Relaxed crystal structures

MnGa2F6 (Pnma), relaxed in r2SCAN+U:
{"group": "Pnma", "cell": {"a": 7.087, "b": 7.386, "c": 9.989}, "sites": [["Ga", "4a", 0, 0, 0], ["Ga", "4c", 1.0542, 0.25, 0.5785], ["Mn", "4c", 0.2925, 0.25, 0.2203], ["F", "4c", 0.9399, 0.25, 0.9589], ["F", "4c", 0.0781, 0.25, 0.3693], ["F", "8d", 0.2443, 0.0618, 0.0604], ["F", "8d", 0.913, 0.036, 0.1731]]}

Ca2MnF6 (P-3m1), relaxed in r2SCAN+U:
{"group": "P-3m1", "cell": {"a": 3.795, "c": 9.221}, "sites": [["Mn", "1a", 0, 0, 0], ["Ca", "2d", "1/3", "2/3", 0.327], ["F", "2c", 0, 0, 0.2388], ["F", "2d", "1/3", "2/3", 0.0745], ["F", "2d", "1/3", "2/3", 0.5855]]}

Ca2MnF6 (P-3m1), relaxed in HSE06:
{"group": "P-3m1", "cell": {"a": 3.811, "c": 9.255}, "sites": [["Mn", "1a", 0, 0, 0], ["Ca", "2d", "1/3", "2/3", 0.3268], ["F", "2c", 0, 0, 0.2385], ["F", "2d", "1/3", "2/3", 0.0743], ["F", "2d", "1/3", "2/3", 0.5858]]}

MnGaF5 (C2/c), relaxed in r2SCAN+U:
{"group": "C2/c", "cell": {"a": 8.595, "b": 6.227, "c": 7.412, "beta": 115.75}, "sites": [["Mn", "4e", 0, 0.4628, 0.25], ["Ga", "4a", 0, 0, 0], ["F", "4e", 0, 0.086, 0.25], ["F", "8f", 0.0209, 0.2972, 0.9688], ["F", "8f", 0.2374, 0.0337, 0.6266]]}
